Relaxed structures from a DFT study of Hf(OtBu)4 adsorbed on bare W(110)

They can include metastable forms and reference structures, such as a clean host or a free molecule. Learned potentials proposed many of the starting structures, and made any amorphous part.

A slab (C16H36HfO4W84), relaxed in r2SCAN+rVV10 with the first 42 atoms held:
141
Lattice="12.9382 0 0 -5.9863 11.47 0 0 0 31" pbc="T T F"
W 3.862 0.273 5
W 11.586 0.819 5
W 6.373 1.365 5
W 1.159 1.912 5
W 8.883 2.458 5
W 3.669 3.004 5
W -1.545 3.55 5
W 6.179 4.096 5
W 0.966 4.643 5
W 8.69 5.189 5
W 3.476 5.735 5
W -1.738 6.281 5
W 5.986 6.827 5
W 0.772 7.374 5
W 8.497 7.92 5
W 3.283 8.466 5
W -1.931 9.012 5
W 5.793 9.558 5
W 0.579 10.104 5
W -4.635 10.651 5
W 3.09 11.197 5
W 0 0 7.235
W 7.724 0.546 7.235
W 2.51 1.092 7.235
W 10.235 1.639 7.235
W 5.021 2.185 7.235
W -0.193 2.731 7.235
W 7.531 3.277 7.235
W 2.317 3.823 7.235
W 10.042 4.37 7.235
W 4.828 4.916 7.235
W -0.386 5.462 7.235
W 7.338 6.008 7.235
W 2.124 6.554 7.235
W -3.09 7.101 7.235
W 4.635 7.647 7.235
W -0.579 8.193 7.235
W 7.145 8.739 7.235
W 1.931 9.285 7.235
W -3.283 9.832 7.235
W 4.441 10.378 7.235
W -0.772 10.924 7.235
W 8.48 7.93 9.431
W 3.865 0.268 9.468
W 11.579 0.826 9.469
W 6.375 1.367 9.469
W 1.16 1.904 9.463
W 8.898 2.483 9.491
W 3.676 3 9.463
W -1.533 3.574 9.497
W 6.183 4.098 9.469
W 0.969 4.641 9.464
W 8.692 5.192 9.476
W 3.481 5.733 9.468
W -1.726 6.275 9.5
W 5.983 6.83 9.466
W 0.76 7.355 9.496
W 3.277 8.469 9.471
W -1.934 9.009 9.469
W 5.782 9.567 9.469
W 0.566 10.08 9.492
W -4.639 10.652 9.463
W 3.084 11.199 9.466
W 7.732 0.551 11.593
W 2.515 1.071 11.611
W 10.243 1.63 11.636
W 5.024 2.184 11.622
W -0.182 2.693 11.602
W 2.347 3.804 11.594
W 4.841 4.918 11.625
W 7.318 6.026 11.615
W 2.165 6.55 11.609
W -3.135 7.136 11.596
W 4.638 7.652 11.631
W 7.149 8.741 11.608
W -3.301 9.838 11.619
W 4.452 10.379 11.628
W -0.781 10.933 11.643
W 6.952 11.464 11.637
W 7.524 3.28 11.662
W 1.937 9.286 11.651
W 10.021 4.409 11.838
W -0.31 5.415 11.791
W -0.61 8.192 11.829
H 7.782 2.705 13.71
H 1.597 9.963 13.77
H -0.376 11.038 13.813
H 1.908 3.387 13.886
O -0.261 5.374 13.901
H 9.964 1.785 14.047
O 9.976 4.529 13.997
O -0.616 8.16 13.953
H 2.352 5.872 14.064
Hf -2.064 6.508 14.068
H 0.234 2.837 14.207
H 7.369 4.394 14.295
H 7.274 7.605 14.447
C 7.855 3.449 14.541
H -1.877 10.351 14.539
C 1.069 3.434 14.598
H 1.943 8.396 14.585
C 1.406 9.336 14.668
H -4.161 9.65 14.66
C -0.807 10.48 14.674
C 9.309 3.654 14.947
C 0.64 4.854 14.918
C -0.093 9.15 14.879
C 10.038 2.321 15.006
C 1.861 5.747 15.04
H 11.095 2.446 15.237
H 7.285 2.971 15.343
H 1.596 6.721 15.438
O -3.221 7.303 15.408
H 1.436 2.935 15.499
C 7.319 7.489 15.534
H 1.84 9.917 15.488
H -0.633 11.154 15.518
H 2.6 5.286 15.701
C -4.16 9.491 15.743
H 9.583 1.669 15.756
H 7.172 6.432 15.766
H 6.492 8.052 15.971
C 8.659 8.002 16.054
H -0.849 4.027 16.245
C -0.118 4.832 16.241
H -3.242 9.903 16.166
H -5.006 10.04 16.163
C 9.29 4.311 16.324
H 8.674 5.204 16.301
C -0.349 8.653 16.301
H -0.632 5.781 16.426
H -1.408 8.438 16.442
H 0.224 7.749 16.506
H 10.282 4.599 16.662
H -0.042 9.412 17.023
H 8.872 3.613 17.053
H 0.575 4.668 17.068
C 8.78 7.779 17.562
H 8.689 6.721 17.812
H -3.19 8.135 17.921
H 7.997 8.326 18.091

The free adsorbate (C16H36HfO4), relaxed in r2SCAN+rVV10:
57
C16H36HfO4
Hf -0.022 0.056 -0.346
C 3.586 -0.798 1.44
C 2.254 -1.542 1.417
C 1.57 -1.464 2.779
C 2.454 -2.994 0.995
O 1.42 -0.919 0.461
H 4.274 -1.248 2.157
H 4.046 -0.826 0.451
H 3.427 0.245 1.718
H 1.394 -0.422 3.052
H 2.182 -1.93 3.553
H 0.606 -1.976 2.744
H 1.492 -3.51 0.96
H 3.103 -3.52 1.697
H 2.905 -3.037 0.003
C -2.237 2.792 1.517
C -2.094 1.324 1.909
C -3.412 0.581 1.717
C -1.606 1.194 3.348
O -1.127 0.733 1.066
H -2.552 2.873 0.475
H -2.975 3.295 2.144
H -1.279 3.303 1.629
H -4.198 1.007 2.343
H -3.728 0.642 0.673
H -3.29 -0.471 1.979
H -1.469 0.143 3.604
H -0.65 1.706 3.468
H -2.324 1.632 4.045
C 2.481 2.862 -0.698
C 1.428 2.63 -1.779
C 0.496 3.833 -1.889
C 2.091 2.337 -3.122
O 0.652 1.506 -1.418
H 3.114 3.719 -0.938
H 1.996 3.049 0.263
H 3.115 1.978 -0.6
H 1.047 4.732 -2.172
H 0.003 4.013 -0.932
H -0.272 3.643 -2.641
H 1.33 2.134 -3.876
H 2.695 3.184 -3.453
H 2.736 1.461 -3.037
C -0.505 -3.255 -2.392
C -1.609 -2.373 -1.816
C -2.191 -2.998 -0.551
C -2.705 -2.134 -2.85
O -1.045 -1.12 -1.481
H -0.077 -2.786 -3.279
H 0.289 -3.388 -1.654
H -0.891 -4.238 -2.669
H -2.649 -3.967 -0.76
H -2.949 -2.339 -0.123
H -1.401 -3.145 0.191
H -3.171 -3.074 -3.152
H -2.285 -1.652 -3.734
H -3.474 -1.481 -2.435

A slab (C16H36HfO4W84), relaxed in rev-vdW-DF2 with the first 42 atoms held:
141
Lattice="12.9809 0 0 -6.0061 11.5079 0 0 0 31.1023" pbc="T T F"
W 3.875 0.274 5.016
W 11.624 0.822 5.016
W 6.394 1.369 5.016
W 1.163 1.918 5.016
W 8.912 2.466 5.016
W 3.681 3.014 5.016
W -1.55 3.562 5.016
W 6.199 4.109 5.016
W 0.969 4.658 5.016
W 8.719 5.206 5.016
W 3.487 5.754 5.016
W -1.744 6.302 5.016
W 6.006 6.849 5.016
W 0.774 7.398 5.016
W 8.525 7.946 5.016
W 3.294 8.494 5.016
W -1.937 9.042 5.016
W 5.812 9.589 5.016
W 0.581 10.137 5.016
W -4.65 10.686 5.016
W 3.1 11.234 5.016
W 0 0 7.259
W 7.75 0.548 7.259
W 2.518 1.096 7.259
W 10.269 1.644 7.259
W 5.038 2.192 7.259
W -0.194 2.74 7.259
W 7.556 3.288 7.259
W 2.325 3.836 7.259
W 10.075 4.384 7.259
W 4.844 4.932 7.259
W -0.387 5.48 7.259
W 7.362 6.028 7.259
W 2.131 6.576 7.259
W -3.1 7.124 7.259
W 4.65 7.672 7.259
W -0.581 8.22 7.259
W 7.169 8.768 7.259
W 1.937 9.316 7.259
W -3.294 9.864 7.259
W 4.456 10.412 7.259
W -0.775 10.96 7.259
W 3.878 0.268 9.496
W 11.617 0.828 9.498
W 6.396 1.371 9.496
W 1.164 1.911 9.492
W 8.928 2.492 9.52
W 3.687 3.011 9.492
W -1.539 3.588 9.527
W 6.205 4.111 9.499
W 0.971 4.657 9.495
W 8.723 5.21 9.506
W 3.492 5.752 9.499
W -1.731 6.296 9.535
W 6.003 6.851 9.495
W 0.759 7.378 9.529
W 8.509 7.955 9.461
W 3.286 8.498 9.501
W -1.94 9.035 9.5
W 5.802 9.597 9.498
W 0.567 10.112 9.52
W -4.654 10.687 9.493
W 3.095 11.237 9.493
W 7.754 0.551 11.627
W 2.524 1.075 11.645
W -0.183 2.699 11.631
W 2.353 3.817 11.635
W 2.175 6.575 11.647
W -3.143 7.157 11.638
W 7.17 8.771 11.644
W 10.277 1.634 11.668
W 5.038 2.192 11.657
W 7.548 3.292 11.686
W 4.856 4.933 11.662
W 7.34 6.046 11.652
W 4.656 7.677 11.668
W 1.945 9.317 11.675
W -3.315 9.87 11.654
W 4.466 10.411 11.664
W -0.788 10.971 11.668
W 6.974 11.5 11.671
W -0.303 5.43 11.836
W 10.059 4.425 11.874
W -0.614 8.217 11.873
H 7.814 2.705 13.765
H 1.526 10.022 13.847
H 2.07 3.528 13.901
H -0.509 11.086 13.884
H 9.992 1.746 14.041
O 10.017 4.526 14.036
O -0.239 5.377 13.956
O -0.629 8.193 14.016
H 2.355 6.041 14.093
Hf -2.063 6.515 14.118
H 0.435 2.846 14.262
H 7.41 4.373 14.424
H 7.231 7.4 14.494
C 7.912 3.419 14.628
C 1.233 3.513 14.635
H -4.368 9.57 14.627
H -1.998 10.342 14.596
C -0.927 10.512 14.749
H 1.936 8.552 14.806
C 1.333 9.465 14.796
C 10.125 2.287 15.002
C 9.382 3.62 14.995
C 0.713 4.904 14.965
C -0.164 9.207 14.967
C 1.879 5.876 15.081
H 11.202 2.421 15.168
H 7.367 2.904 15.437
O -3.272 7.298 15.432
H 1.669 3.045 15.534
H 1.552 6.837 15.487
C 7.295 7.333 15.592
H 1.697 10.138 15.59
H -0.791 11.198 15.602
H 2.661 5.46 15.735
C -4.352 9.44 15.722
H 9.72 1.621 15.781
H 7.212 6.274 15.878
H 6.432 7.869 16.016
C 8.61 7.951 16.078
H -3.455 9.929 16.128
H 7.744 9.949 16.135
H -0.708 3.965 16.315
C -0.026 4.823 16.304
C 9.417 4.245 16.392
H 8.836 5.171 16.407
C -0.437 8.693 16.385
H -0.6 5.742 16.505
H -1.501 8.459 16.511
H 0.151 7.79 16.599
H 10.436 4.478 16.716
H 8.982 3.543 17.119
H 0.696 4.697 17.125
H -0.151 9.458 17.122
C 8.763 7.78 17.596
H 8.754 6.719 17.88
H -3.271 8.222 17.941
H 7.939 8.284 18.122

A slab (C16H36HfO4W84), relaxed in vdW-DF2 with the first 42 atoms held:
141
Lattice="13.2824 0 0 -6.1456 11.7751 0 0 0 31.8246" pbc="T T F"
W 3.965 0.28 5.133
W 11.894 0.841 5.133
W 6.543 1.401 5.133
W 1.19 1.963 5.133
W 9.119 2.523 5.133
W 3.767 3.084 5.133
W -1.586 3.644 5.133
W 6.343 4.205 5.133
W 0.992 4.766 5.133
W 8.921 5.327 5.133
W 3.568 5.888 5.133
W -1.784 6.448 5.133
W 6.145 7.009 5.133
W 0.792 7.57 5.133
W 8.723 8.131 5.133
W 3.37 8.691 5.133
W -1.982 9.252 5.133
W 5.947 9.812 5.133
W 0.594 10.373 5.133
W -4.758 10.934 5.133
W 3.172 11.495 5.133
W 0 0 7.427
W 7.929 0.56 7.427
W 2.577 1.121 7.427
W 10.507 1.683 7.427
W 5.155 2.243 7.427
W -0.198 2.804 7.427
W 7.731 3.364 7.427
W 2.379 3.925 7.427
W 10.309 4.486 7.427
W 4.956 5.047 7.427
W -0.396 5.607 7.427
W 7.533 6.168 7.427
W 2.181 6.728 7.427
W -3.172 7.29 7.427
W 4.758 7.85 7.427
W -0.594 8.411 7.427
W 7.335 8.972 7.427
W 1.982 9.532 7.427
W -3.37 10.094 7.427
W 4.559 10.654 7.427
W -0.792 11.215 7.427
W 3.968 0.275 9.718
W 11.886 0.845 9.721
W 6.545 1.401 9.714
W 1.19 1.956 9.714
W 9.138 2.552 9.743
W 3.772 3.082 9.715
W 6.35 4.206 9.722
W 0.992 4.767 9.722
W 8.931 5.336 9.733
W 3.573 5.889 9.72
W 6.143 7.01 9.718
W 8.707 8.14 9.683
W 3.363 8.696 9.724
W -1.987 9.239 9.729
W 5.936 9.819 9.722
W 0.578 10.343 9.742
W -4.761 10.936 9.715
W 3.167 11.499 9.714
W -1.574 3.677 9.759
W -1.77 6.442 9.781
W 0.772 7.545 9.761
W 7.932 0.562 11.904
W 2.584 1.107 11.92
W 10.517 1.668 11.932
W 5.157 2.241 11.934
W -0.186 2.767 11.903
W 7.717 3.369 11.932
W 2.413 3.904 11.9
W 4.969 5.043 11.934
W 7.514 6.184 11.924
W 2.222 6.727 11.918
W -3.205 7.317 11.939
W 4.764 7.859 11.942
W 7.34 8.971 11.915
W 1.998 9.532 11.931
W -3.393 10.1 11.922
W 4.569 10.651 11.943
W -0.81 11.23 11.923
W 7.132 11.768 11.943
W 10.276 4.525 12.187
W -0.304 5.551 12.153
W -0.635 8.43 12.194
H 8.066 2.828 14.27
H 1.994 3.639 14.348
O 10.223 4.66 14.439
O -0.269 5.516 14.356
O -0.701 8.4 14.435
H 1.414 10.245 14.37
H -0.812 11.265 14.392
H 10.41 1.901 14.513
H 2.37 6.168 14.487
Hf -2.141 6.677 14.51
H 0.426 2.979 14.858
H 7.326 7.473 14.945
C 1.234 3.661 15.136
H 7.612 4.356 15.078
H -4.642 9.722 15.063
C 8.183 3.434 15.178
H -2.189 10.477 15.18
C 1.202 9.77 15.332
C -1.13 10.702 15.279
C 0.715 5.08 15.408
H 1.846 8.899 15.44
C 10.491 2.425 15.471
C 9.665 3.723 15.472
C 1.885 6.071 15.464
C -0.293 9.425 15.463
H 11.547 2.625 15.655
H 1.549 7.051 15.785
O -3.411 7.472 15.806
H 7.746 2.839 15.987
H 1.719 3.268 16.035
C 7.435 7.386 16.028
C -4.61 9.579 16.146
H 1.477 10.496 16.105
H -0.987 11.377 16.128
H 10.123 1.74 16.242
H 2.647 5.713 16.163
H 7.425 6.327 16.29
H 6.566 7.86 16.495
C 8.737 8.076 16.493
H -3.745 10.108 16.547
H 7.772 10.029 16.573
H -0.668 4.191 16.841
C -0.011 5.055 16.77
C 9.729 4.385 16.865
H 9.057 5.234 16.916
H -0.595 5.962 16.939
C -0.552 8.839 16.868
H -1.592 8.542 16.986
H 10.728 4.726 17.119
H 0.089 7.979 17.059
H 9.421 3.656 17.62
H 0.724 4.984 17.575
H -0.32 9.595 17.623
C 8.935 7.904 18.018
H 8.988 6.851 18.296
H -3.424 8.392 18.341
H 8.102 8.36 18.559
